Relaxed structures: amorphous SiO2/HfO2 with an oxide layer of 75% U and 25% Sr

Each slab has the added oxide between SiO2 below and HfO2 above. Learned potentials melted, quenched and relaxed it. DFT then relaxed only its middle, for up to 12 steps.

A slab (Hf24O116Si24Sr2U6), relaxed in r2SCAN:
172
Lattice="10.5 0 0 0 10.5 0 0 0 30" pbc="T T F"
O 6.931 1.698 5.107
O 6.355 4.455 5.337
O 7.755 9.486 5.331
O 8.863 3.273 5.456
O 6.727 7.056 5.606
O 9.401 7.14 5.694
Si 7.271 3.165 5.751
Si 6.895 0.259 5.909
O 0.881 2.665 5.944
O 5.298 10.439 5.911
O 4.234 6.1 6.021
Si 8.002 7.991 5.993
Si 5.842 5.8 6.152
O 1.516 6.285 6.16
O 3.029 1.208 6.529
Si 10.006 3.238 6.593
O 3.01 3.944 6.551
Si 2.876 5.554 6.745
Si 10.464 6.344 6.7
Si 2.219 2.569 6.863
O 10.113 4.796 7.039
Si 4.367 0.51 7.114
O 7.133 3.147 7.364
O 7.339 0.576 7.467
O 8.03 8.326 7.578
O 6.109 5.636 7.739
O 9.803 2.257 7.912
O 5.075 1.674 8.017
O 10.271 7.116 8.124
O 4.183 9.731 8.076
Si 6.678 1.872 8.234
O 2.779 5.827 8.345
O 1.797 2.549 8.443
Si 8.895 7.682 8.782
Si 0.395 2.075 9.125
Si 6.261 6.481 9.138
O 5.415 7.87 9.15
Si 4.067 8.752 9.385
O 0.279 0.511 9.481
O 7.841 6.694 9.488
O 2.743 7.806 9.597
O 7.168 1.942 9.728
Si 2.42 6.207 9.829
O 9.4 8.799 9.866
O 0.892 6.076 10.295
O 0.324 2.934 10.496
O 5.788 5.785 10.505
Si 10.233 9.978 10.605
O 3.315 5.216 10.775
O 5.242 3.237 10.931
O 3.818 9.391 10.896
Si 6.892 2.921 10.992
O 7.822 4.149 11.178
Si 4.784 4.811 11.328
O 1.087 9.542 11.395
O 9.23 0.256 11.638
Si 2.484 8.822 11.802
Si 0.649 6.326 11.914
Si 0.538 3.203 12.087
O 2.046 7.274 12.18
O 7.117 1.869 12.257
O 9.806 6.988 12.382
O 0.717 4.774 12.49
Sr 7.693 5.924 12.635
Si 8.638 1.369 12.655
O 1.773 2.452 12.839
O 9.673 2.613 12.821
O 5.065 4.836 12.885
O 3.07 9.376 13.245
Sr 4.509 2.46 13.368
O 8.347 0.718 14.113
Si 2.65 9.67 14.749
O 2.944 0.786 14.996
U 1.434 2.542 15.121
O 3.008 3.488 15.12
O 1.182 9.143 15.108
O 5.753 0.86 15.257
O 0.14 1.319 15.257
O 7.253 5.625 15.424
O 8.031 8.885 15.409
O 10.27 6.51 15.564
O 0.162 3.969 15.943
U 7.749 0.204 15.993
O 3.725 9.214 15.951
U 10.142 8.241 16.261
U 4.4 0.454 16.794
O 8.121 1.838 17.015
O 9.671 9.927 16.991
O 4.897 4.822 17.135
U 6.952 5.759 17.238
O 6.098 10.072 17.338
Hf 0.143 5.296 17.356
O 2.045 1.745 17.459
O 5.069 2.05 17.539
O 2.089 4.661 17.622
O 1.168 7.291 17.561
O 5.777 7.286 17.581
O 8.671 4.487 17.691
O 8.824 7.144 17.665
Si 3.611 4.83 18.041
Hf 8.593 2.715 18.837
O 0.085 3.599 19.002
O 6.767 3.684 19.137
O 3.707 3.587 19.204
O 3.643 6.065 19.184
O 3.653 0.903 19.332
O 10.458 1.122 19.309
U 1.728 2.23 19.295
O 3.54 8.628 19.319
O 7.048 6.214 19.441
O 10.485 8.746 19.411
O 7.153 1.218 19.496
O 0.03 6.14 19.48
O 7.137 8.753 19.471
Hf 1.712 7.612 19.569
Hf 5.368 7.666 19.619
Hf 5.382 2.249 19.685
Hf 8.811 7.588 19.766
O 8.75 3.722 20.77
O 1.794 3.731 20.921
Hf 7.019 4.828 20.916
Hf 10.477 4.793 20.91
Hf 3.556 10.071 20.895
Hf 7.157 10.243 20.919
Hf 10.462 10.234 20.895
Hf 3.571 4.92 20.967
O 1.775 9.07 21.08
O 5.313 9.067 21.111
O 1.786 1.101 21.215
O 5.271 3.73 21.191
O 1.914 6.302 21.278
O 5.231 6.314 21.287
O 8.829 8.995 21.256
O 5.295 1.05 21.356
O 8.842 0.976 21.441
O 8.783 6.221 21.369
O 0.058 5.14 23.012
O 3.549 5.145 23.015
O 7.056 5.147 23.012
O 0.053 10.39 23.014
O 3.555 10.396 23.017
O 7.058 10.397 23.016
O 0.055 2.416 23.209
O 3.556 2.421 23.205
O 7.055 2.423 23.203
O 0.057 7.668 23.205
O 3.555 7.671 23.206
O 7.055 7.673 23.204
Hf 1.805 1.303 23.497
Hf 5.305 1.306 23.498
Hf 8.804 1.303 23.499
Hf 1.804 6.551 23.499
Hf 5.303 6.557 23.495
Hf 8.804 6.555 23.493
Hf 0.055 3.888 24.597
Hf 3.555 3.889 24.596
Hf 7.055 3.89 24.594
Hf 0.055 9.137 24.597
Hf 3.555 9.138 24.598
Hf 7.056 9.139 24.597
O 1.806 2.738 25.023
O 5.306 2.74 25.023
O 8.802 2.74 25.023
O 1.802 5.179 24.973
O 5.303 5.181 24.965
O 8.804 5.182 24.965
O 1.806 7.987 25.025
O 5.306 7.989 25.025
O 8.804 7.989 25.02
O 1.803 10.428 24.969
O 5.305 10.431 24.968
O 8.806 10.43 24.973

A slab (Hf24O116Si24Sr2U6), relaxed in r2SCAN:
172
Lattice="10.5 0 0 0 10.5 0 0 0 30" pbc="T T F"
O 0.493 5.216 5.132
O 2.573 7.153 5.319
O 10.473 7.84 5.574
O 10.097 2.412 5.735
Si 1.056 6.641 5.757
O 5.292 7.533 5.839
O 3.752 9.564 5.872
O 7.954 8.522 5.985
Si 0.107 3.94 6.124
O 7.368 5.939 6.199
Si 3.743 7.962 6.172
O 5.491 1.182 6.338
Si 6.806 7.455 6.455
Si 9.496 8.738 6.527
O 10.063 10.273 6.462
O 2.925 1.389 6.61
Si 4.159 0.345 6.764
Si 9.605 1.288 6.843
O 1.523 3.655 6.828
O 8.011 1.134 6.872
O 6.892 3.44 6.992
O 9.396 4.462 7.061
Si 7.82 4.749 7.225
Si 6.64 1.864 7.269
O 1.114 6.364 7.349
Si 2.595 2.684 7.501
O 3.295 7.754 7.736
O 3.906 3.559 7.82
O 6.683 7.696 8.067
O 9.544 8.254 8.088
O 10.08 1.79 8.337
O 5.128 5.672 8.288
O 4.412 10.347 8.3
Si 2.109 6.927 8.481
O 7.615 5.301 8.743
O 6.284 1.548 8.834
O 2.072 2.208 8.937
Si 4.027 4.717 8.941
Si 6.416 6.373 8.951
O 2.709 5.617 9.255
O 1.297 8.003 9.341
Si 5.109 0.642 9.542
Si 0.673 1.691 9.56
Si 10.166 8.001 9.556
O 1.085 0.259 10.218
O 4.782 4.164 10.221
O 9.566 9.254 10.402
O 4.228 1.637 10.517
O 6.273 6.682 10.525
O 5.526 9.965 10.554
O 10.107 6.766 10.662
O 0.05 2.542 10.804
Si 4.528 3.022 11.307
Si 0.244 9.896 11.321
Si 0.54 7.017 12.024
O 0.983 8.616 11.991
O 5.909 2.879 12.123
O 1.858 6.035 12.059
Si 5.98 6.771 12.114
O 3.305 3.698 12.167
Si 5.566 9.865 12.171
Si 10.099 2.061 12.301
O 10.189 0.438 12.411
O 4.519 6.073 12.425
O 5.839 8.326 12.514
O 6.735 0.421 12.598
O 8.534 2.453 12.557
Si 3.141 5.258 12.696
Si 7.017 1.982 12.883
O 7.203 6.304 13.072
O 4.248 10.128 13.079
O 0.581 2.678 13.422
O 10.203 6.761 13.383
O 8.146 8.896 13.743
O 2.408 7.961 14.212
O 3.522 1.946 14.298
O 2.856 5.027 14.313
O 6.786 2.253 14.464
U 8.405 7.359 14.564
O 5.662 4.873 14.7
O 1.746 0.12 14.832
U 3.51 9.238 14.906
U 2.028 2.76 15.02
O 8.906 5.866 15.573
Sr 0.974 6.467 15.614
O 4.63 7.566 15.598
Hf 5.339 1.856 15.749
O 10.005 8.512 15.691
O 0.73 3.844 15.773
O 9.659 1.059 15.911
O 4.706 10.449 15.902
Sr 8.543 3.362 16.025
U 4.516 5.428 15.988
O 4.069 3.291 16.305
U 0.418 10.264 16.384
O 1.934 8.988 16.912
O 1.672 1.611 16.972
O 6.718 1.947 17.084
O 6.366 5.296 17.116
O 2.826 5.581 17.052
O 7.67 8.357 17.22
O 8.274 3.552 18.669
O 0.41 10.428 18.714
O 5.682 0.142 18.83
O 8.235 0.161 18.806
O 0.555 3.686 18.815
O 0.622 7.04 18.754
U 6.998 8.952 18.841
O 2.969 0.117 18.937
O 3.034 3.563 18.892
O 3.157 7.173 18.931
Hf 1.88 1.902 19.039
O 5.722 3.515 19.016
Hf 6.905 5.134 18.987
O 5.979 7.096 18.966
Hf 7.04 1.878 19.104
Hf 2.02 5.352 19.069
Hf 1.999 8.833 19.142
O 8.661 5.587 20.059
Hf 9.713 3.653 20.242
O 8.688 8.65 20.203
Hf 9.709 0.117 20.327
Hf 4.401 0.159 20.427
Hf 4.521 7.095 20.426
Hf 9.971 7.068 20.386
O 8.62 1.888 20.53
Hf 4.383 3.561 20.467
O 3.354 5.37 20.621
O 0.607 1.776 20.7
O 3.288 1.855 20.685
O 3.424 8.859 20.696
O 0.666 5.344 20.828
O 5.884 5.339 20.837
O 0.696 8.858 20.808
O 5.985 8.933 20.765
O 5.863 1.79 20.858
O 4.765 0.098 22.497
O 10.016 0.095 22.493
O 4.765 3.602 22.5
O 10.017 3.596 22.489
O 4.765 7.098 22.5
O 10.014 7.096 22.49
O 2.045 0.095 22.697
O 7.295 0.094 22.683
O 2.046 3.593 22.694
O 7.296 3.595 22.685
O 2.046 7.096 22.695
O 7.292 7.092 22.691
Hf 0.933 1.844 22.979
Hf 6.18 1.844 22.975
Hf 0.933 5.344 22.975
Hf 6.178 5.342 22.983
Hf 0.932 8.844 22.978
Hf 6.18 8.844 22.977
Hf 3.519 0.094 24.085
Hf 8.766 0.092 24.075
Hf 3.518 3.594 24.086
Hf 8.768 3.592 24.074
Hf 3.518 7.095 24.087
Hf 8.769 7.091 24.076
O 10.064 1.847 24.449
O 10.064 5.342 24.446
O 10.065 8.841 24.449
O 2.373 1.845 24.51
O 4.815 1.848 24.451
O 7.622 1.842 24.498
O 2.372 5.345 24.506
O 4.815 5.345 24.461
O 7.623 5.34 24.504
O 2.374 8.845 24.51
O 4.817 8.847 24.456
O 7.624 8.845 24.499

A slab (Hf24O116Si24Sr2U6), relaxed in r2SCAN:
172
Lattice="10.5 0 0 0 10.5 0 0 0 30" pbc="T T F"
O 1.396 0.926 5.112
O 4.021 1.155 5.154
O 2.792 8.955 5.159
O 6.609 2.054 5.308
O 0.823 3.657 5.418
Si 2.76 0.124 5.573
O 9.337 1.757 5.56
O 4.261 6.503 5.609
O 4.731 3.863 5.683
Si 0.438 2.083 5.803
Si 5.057 2.26 5.84
O 1.676 6.366 6.007
Si 2.963 7.455 5.99
O 9.622 5.495 6.219
Si 7.914 2.068 6.313
Si 0.707 5.04 6.356
Si 5.08 5.308 6.408
O 6.716 5.609 6.42
O 8.079 3.522 7.017
Si 8.201 5.135 6.989
O 2.84 0.066 7.192
O 0.707 1.94 7.385
O 7.493 1.018 7.503
O 5.08 1.998 7.453
O 3.342 8.028 7.467
O 5.368 9.921 7.767
O 1.086 4.467 7.868
O 4.499 5.243 7.937
Si 3.788 9.513 7.96
Si 6.01 0.874 8.182
O 8.447 5.785 8.446
Si 0.792 3.009 8.587
O 9.832 3.096 9.313
O 10.205 7.77 9.298
Si 4.499 5.003 9.541
Si 9.238 6.581 9.635
O 3.642 9.73 9.621
O 5.847 0.848 9.782
O 1.742 2.52 9.756
O 3.962 3.517 9.907
O 3.494 6.162 10.126
O 5.938 8.695 10.24
O 5.891 4.957 10.383
Si 5.088 10.051 10.447
O 10 5.422 10.514
O 7.958 6.975 10.57
Sr 1.183 9.022 10.556
Si 9.545 3.897 10.697
Si 2.743 3.118 10.885
O 8.019 3.712 11.146
Si 7.169 8.194 11.177
O 8.176 9.456 11.344
Si 6.551 4.128 11.649
O 2.355 4.487 11.694
Si 2.894 6.046 11.656
O 2.942 1.841 11.853
O 10.47 3.257 11.869
O 5.011 10.387 12.032
O 1.802 7.148 12.09
O 9.792 0.774 12.24
O 5.871 2.736 12.179
O 4.2 6.269 12.597
O 6.506 7.761 12.591
Si 8.901 9.986 12.697
O 1.805 10.036 12.786
O 6.554 5.158 12.917
Si 10.223 2.143 12.994
Si 2.388 0.975 13.139
Si 5.685 6.493 13.187
O 9.842 8.83 13.299
U 5.79 1.099 13.557
O 7.713 10.484 13.676
O 1.175 1.955 13.767
Hf 1.151 8.105 13.987
O 9.144 2.654 14.055
O 3.345 3.971 14.133
O 3.638 0.981 14.191
O 3.13 8.397 14.466
O 5.446 6.931 14.739
O 0.736 6.314 14.814
O 6.507 2.168 14.863
U 1.937 4.159 15.221
Si 3.977 7.343 15.345
O 5.595 10.155 15.268
O 3.114 6.071 15.799
Sr 7.756 8.999 15.819
O 0.574 8.644 15.9
O 8.508 6.737 15.955
U 8.708 2.617 16.126
O 0.262 3.937 16.127
O 7.712 4.204 16.113
O 9.489 0.778 16.229
O 1.991 0.356 16.294
U 3.875 10.361 16.377
Hf 10.353 6.82 16.732
O 4.483 1.656 16.77
O 3.016 3.689 16.822
O 4.112 8.112 16.774
O 5.26 5.22 17.176
Hf 7.279 5.899 17.374
Hf 0.367 10.18 17.435
O 6.729 7.795 17.716
O 6.81 1.748 17.802
Hf 3.444 6.075 17.925
O 9.722 8.532 17.909
O 9.037 2.769 18.037
Hf 4.935 3.327 17.974
O 1.38 6.234 18.049
O 9.105 5.895 18.333
O 4.281 10.036 18.461
O 1.629 0.036 18.919
O 9.65 0.446 18.939
O 6.735 4.295 18.972
O 3.631 4.437 19.079
O 4.232 7.145 19.343
Hf 5.54 8.591 19.321
O 7.229 9.994 19.266
U 7.812 1.577 19.416
O 0.342 3.765 19.405
O 4.529 2.071 19.677
Hf 8.714 8.549 19.701
U 0.134 5.406 20.054
O 7.118 7.343 20.245
Hf 3.386 0.275 20.287
O 10.223 7.219 20.391
Hf 0.379 0.631 20.705
Hf 6.952 5.38 20.731
O 2.101 1.893 20.796
O 8.926 1.933 20.83
Hf 3.448 3.474 20.82
O 4.957 9.649 20.961
O 8.749 4.71 21.097
O 9.266 9.714 21.137
O 5.299 4.372 21.249
O 1.891 4.68 21.193
O 1.814 9.822 21.23
O 0.082 0.606 22.838
O 3.591 0.606 22.84
O 7.081 0.606 22.841
O 0.086 5.857 22.838
O 3.59 5.855 22.839
O 7.084 5.856 22.839
O 0.086 3.326 23.027
O 3.588 3.325 23.029
O 7.09 3.326 23.031
O 0.082 8.577 23.041
O 3.585 8.576 23.038
O 7.08 8.575 23.04
Hf 1.837 4.44 23.316
Hf 5.338 4.443 23.316
Hf 8.837 4.441 23.317
Hf 1.833 9.688 23.322
Hf 5.333 9.693 23.327
Hf 8.83 9.689 23.324
Hf 0.084 1.853 24.421
Hf 3.586 1.854 24.423
Hf 7.086 1.855 24.425
Hf 0.082 7.1 24.427
Hf 3.584 7.101 24.427
Hf 7.08 7.1 24.428
O 1.834 0.554 24.794
O 5.334 0.558 24.804
O 8.831 0.555 24.797
O 1.835 2.996 24.841
O 5.336 3 24.842
O 8.838 2.998 24.847
O 1.833 5.801 24.794
O 5.335 5.803 24.798
O 8.834 5.803 24.796
O 1.833 8.244 24.85
O 5.331 8.247 24.856
O 8.83 8.244 24.852

A slab (Hf24O116Si24Sr2U6), relaxed in r2SCAN:
172
Lattice="10.5 0 0 0 10.5 0 0 0 30" pbc="T T F"
O 1.267 0.123 5.217
O 0.49 7.967 5.322
O 6.557 0.323 5.412
O 2.345 2.781 5.389
O 3.813 0.568 5.529
O 9.202 10.196 5.458
O 9.549 5.747 5.71
Si 2.338 1.19 5.847
O 5.148 8.707 5.818
Si 0.176 9.542 5.789
O 1.743 5.409 5.875
O 7.135 4.186 6.035
O 4.388 4.452 6.102
Si 0.481 6.482 6.108
O 7.004 6.656 6.131
Si 5.132 10.328 6.074
Si 2.765 4.144 6.244
Si 7.849 10.387 6.343
Si 8.097 5.47 6.411
Si 6.256 7.944 6.75
Si 5.749 4.013 6.926
O 7.51 8.94 7.013
O 1.971 1.234 7.43
O 0.181 9.492 7.404
O 5.652 2.505 7.48
O 7.8 0.941 7.604
O 5.297 0.058 7.7
O 0.517 6.892 7.682
O 2.685 3.723 7.815
O 8.501 5.274 7.986
O 5.387 7.601 8.08
Si 6.307 1.23 8.252
O 5.978 4.854 8.316
Si 0.326 8.301 8.472
Si 2.272 2.344 8.56
Si 7.336 5.033 9.149
O 9.461 8.356 9.307
O 1.734 8.465 9.312
O 0.947 2.708 9.46
O 3.445 1.929 9.578
Si 5.797 7.511 9.71
O 6.015 1.424 9.78
O 7.844 3.766 10.013
O 6.732 6.188 10.107
O 4.267 7.624 10.344
O 7.011 8.521 10.3
Si 4.705 1.913 10.585
O 0.327 5.109 10.636
Si 2.675 8.088 10.607
Si 8.645 8.361 10.709
Si 0.625 3.54 10.818
O 5.038 3.304 11.337
O 7.692 1.493 11.445
Si 8.18 3.031 11.413
O 1.782 7.034 11.441
O 9.412 7.153 11.532
O 2.764 9.393 11.519
O 9.805 2.981 11.632
O 8.984 9.709 11.564
O 4.456 0.827 11.725
O 1.905 3.33 11.812
Si 0.343 6.317 11.784
Si 8.109 0.268 12.402
Si 3.331 10.477 12.509
O 7.543 3.781 12.708
O 2.132 0.974 12.923
O 6.859 9.979 13.065
Si 2.218 2.557 13.197
O 0.358 5.738 13.291
U 5.407 3.893 13.371
O 5.75 5.717 13.37
O 8.84 1.075 13.627
O 3.671 2.993 13.644
O 4.01 9.907 13.841
Sr 9.408 3.999 14.27
O 1.338 2.992 14.437
O 6.041 1.873 14.514
O 3.25 5.778 14.542
O 1.57 8.289 14.75
U 5.804 10.359 14.856
Si 9.141 0.777 15.196
O 9.809 9.812 15.195
O 5.905 8.629 15.439
O 5.507 4.083 15.478
U 1.714 5.938 15.56
O 9.963 2.055 15.693
Sr 5.376 6.408 15.944
O 0.124 5.047 16.031
O 2.575 0.674 16.183
O 7.793 0.749 16.154
U 1.072 9.292 16.241
Hf 1.377 2.256 16.416
Hf 6.317 2.554 16.558
O 7.924 3.705 16.718
O 2.525 3.981 16.692
O 3.077 7.308 16.678
O 7.996 7.37 16.703
O 5.217 0.569 16.827
O 0.376 7.5 16.9
O 0.387 0.42 17.268
Hf 3.67 0.404 18.113
O 4.889 2.797 18.07
O 4.593 5.761 18.326
O 4.647 9.1 18.336
O 2.224 2.146 18.446
O 9.837 2.278 18.436
O 9.82 5.521 18.394
U 8.738 7.35 18.368
O 2.168 9.318 18.375
O 7.411 9.396 18.425
O 7.264 2.097 18.498
O 7.288 5.662 18.522
O 9.876 9.236 18.474
U 8.704 0.482 18.594
Hf 3.301 4.091 18.613
O 2.043 5.75 18.594
Hf 8.535 3.963 18.659
Hf 3.333 7.465 18.687
O 4.816 0.62 19.829
Hf 5.96 9.221 19.929
Hf 0.809 2.206 19.994
Hf 5.874 2.354 20.01
Hf 0.644 5.621 19.999
Hf 5.905 5.776 19.979
O 10.015 7.408 20.047
Hf 0.856 9.295 19.994
O 10.037 0.492 20.214
O 10.077 3.899 20.246
O 4.788 7.481 20.228
O 4.739 4.04 20.27
O 7.304 7.539 20.324
O 2.057 0.446 20.437
O 7.351 0.459 20.412
O 2.093 3.917 20.38
O 7.319 3.926 20.379
O 2.062 7.595 20.401
O 0.946 2.232 22.078
O 6.192 2.237 22.083
O 0.938 5.735 22.081
O 6.19 5.731 22.068
O 0.939 9.226 22.083
O 6.193 9.227 22.076
O 3.47 2.23 22.277
O 8.719 2.234 22.271
O 3.464 5.731 22.27
O 8.717 5.734 22.28
O 3.467 9.229 22.271
O 8.718 9.235 22.284
Hf 2.355 0.48 22.562
Hf 7.606 0.484 22.567
Hf 2.354 3.981 22.561
Hf 7.603 3.984 22.561
Hf 2.349 7.481 22.565
Hf 7.605 7.483 22.562
Hf 4.938 2.231 23.666
Hf 10.19 2.233 23.66
Hf 4.94 5.73 23.653
Hf 10.188 5.732 23.669
Hf 4.939 9.228 23.659
Hf 10.19 9.232 23.67
O 0.983 0.483 24.033
O 6.232 0.48 24.034
O 0.983 3.984 24.033
O 6.232 3.987 24.034
O 0.982 7.483 24.043
O 6.231 7.477 24.029
O 3.792 0.479 24.09
O 9.043 0.489 24.095
O 3.792 3.982 24.087
O 9.041 3.981 24.09
O 3.791 7.481 24.086
O 9.04 7.484 24.095

A slab (Hf24O116Si24Sr2U6), relaxed in r2SCAN:
172
Lattice="10.5 0 0 0 10.5 0 0 0 30" pbc="T T F"
O 7.506 3.908 5
O 5.923 6.235 5.19
O 10.264 2.8 5.278
Si 8.931 3.667 5.787
O 4.933 3.802 5.834
Si 6.281 4.722 5.762
O 3.517 6.931 5.819
O 5.306 8.948 5.832
O 1.143 0.468 5.908
O 2.437 2.69 5.915
O 4.754 1.205 6.126
O 9.44 5.187 6.097
Si 5.055 7.336 6.056
Si 0.943 2.064 6.193
O 1.452 8.335 6.314
Si 3.985 2.627 6.463
O 1.377 5.684 6.639
Si 2.263 7.018 6.822
Si 4.836 10.209 6.791
Si 1.723 9.815 6.893
O 8.547 2.899 7.169
O 3.308 9.922 7.218
O 6.855 5.044 7.251
Si 10.419 5.594 7.318
O 5.298 7.05 7.643
O 0.447 2.175 7.763
O 3.798 2.827 8.067
O 10.167 6.987 8.094
O 5.816 10.239 8.097
Si 6.586 6.3 8.235
Si 9.658 3 8.348
O 7.691 7.498 8.3
O 1.031 9.946 8.315
O 2.628 7.058 8.403
O 10.247 4.505 8.5
Si 9.048 7.508 9.129
O 9.341 9.037 9.516
Si 3.694 2.327 9.602
Si 5.854 0.03 9.704
O 6.394 5.79 9.75
Si 0.393 9.428 9.697
O 4.625 1.06 9.903
O 9.215 2.73 9.866
O 2.221 1.799 10.023
Si 2.373 7.161 9.974
O 1.075 8.064 10.253
O 7.141 0.768 10.352
O 8.868 6.492 10.376
O 4.004 3.607 10.536
O 2.283 5.663 10.579
O 5.746 9.153 10.616
O 3.592 7.861 10.742
O 0.479 0.05 10.832
Si 7.488 5.878 10.964
Si 1.694 0.97 11.302
Si 9.021 3.321 11.386
Si 3.413 4.83 11.4
O 7.709 4.355 11.487
Si 7.207 1.187 11.955
O 4.634 5.669 12.004
O 2.862 0.115 12.066
O 10.166 4.218 12.072
O 6.922 6.82 12.146
O 8.61 2.003 12.22
U 5.08 7.919 12.18
O 1.121 1.991 12.409
O 6.002 2.047 12.488
O 2.561 4.271 12.691
O 7.281 10.255 12.806
O 10.134 6.924 13.064
Si 1.978 2.926 13.401
Si 3.331 0.409 13.604
O 3.96 7.679 13.564
Sr 6.067 4.038 13.658
O 4.829 10.314 13.718
U 0.268 5.417 13.79
O 3.239 2.034 13.873
Si 6.403 10.089 14.156
O 0.981 3.596 14.491
O 6.364 8.503 14.572
O 2.333 10.268 14.682
O 9.188 5.245 14.992
O 1.663 6.812 14.976
O 7.022 0.484 15.328
O 5.241 2.533 15.774
O 5.828 5.504 15.871
O 3.261 5.015 16.253
Hf 5.991 7.548 16.354
Sr 9.065 9.44 16.418
Hf 2.188 0.368 16.561
O 0.292 1.03 16.809
O 7.852 7.149 16.814
O 2.484 2.408 16.877
U 1.998 6.857 16.882
O 4.151 0.166 16.991
Hf 6.016 1.087 16.995
U 4.694 4.068 17.047
O 0.723 4.933 17.034
O 10.429 7.318 17.018
Hf 9.214 5.692 17.065
O 4.053 7.673 17.093
O 9.121 3.49 17.174
O 6.53 9.383 17.416
O 1.734 9.156 17.657
U 0.661 2.9 17.781
O 6.23 3.107 17.91
O 7.69 1.143 18.189
O 5.071 5.295 18.73
O 2.203 6.391 18.734
O 9.317 9.746 18.755
Hf 8.169 2.965 18.919
O 2.247 0.608 18.994
O 8.747 5.218 19.019
O 5.377 0.633 19.062
U 3.875 9.587 19.063
O 10.036 2.356 19.255
O 1.906 3.297 19.379
Hf 7.341 9.7 19.373
Hf 0.567 9.593 19.541
O 5.289 8.617 19.776
O 7.884 7.978 20.052
O 2.575 8.601 20.209
O 6.77 3.126 20.44
O 0.132 7.846 20.372
Hf 5.321 4.783 20.632
O 4.145 3.063 20.743
Hf 8.887 6.47 20.665
Hf 5.56 1.613 20.841
Hf 2.24 1.745 20.765
Hf 1.829 6.638 20.763
O 7.08 0.234 21.114
O 0.654 0.421 21.062
O 3.671 0.481 21.081
O 0.268 5.482 21.206
O 7.139 5.556 21.235
O 3.62 5.687 21.206
O 1.966 6.838 22.848
O 5.464 6.842 22.848
O 1.967 1.59 22.864
O 5.468 1.594 22.864
O 8.968 1.589 22.866
O 8.97 6.838 22.852
O 1.967 4.308 23.049
O 8.971 4.308 23.047
O 5.469 4.313 23.051
O 1.966 9.563 23.056
O 5.469 9.567 23.059
O 8.967 9.563 23.055
Hf 0.217 0.177 23.347
Hf 3.717 0.177 23.346
Hf 7.219 0.178 23.349
Hf 0.22 5.425 23.33
Hf 3.717 5.424 23.33
Hf 7.221 5.425 23.328
Hf 1.968 2.84 24.447
Hf 5.469 2.842 24.446
Hf 8.97 2.843 24.446
Hf 1.966 8.084 24.438
Hf 5.467 8.085 24.438
Hf 8.967 8.086 24.439
O 0.221 1.543 24.823
O 3.719 1.543 24.822
O 7.219 1.545 24.823
O 0.221 6.789 24.807
O 3.716 6.788 24.805
O 7.216 6.79 24.801
O 0.218 3.987 24.865
O 3.717 3.986 24.863
O 7.221 3.987 24.861
O 0.215 9.23 24.869
O 3.716 9.229 24.867
O 7.218 9.231 24.87
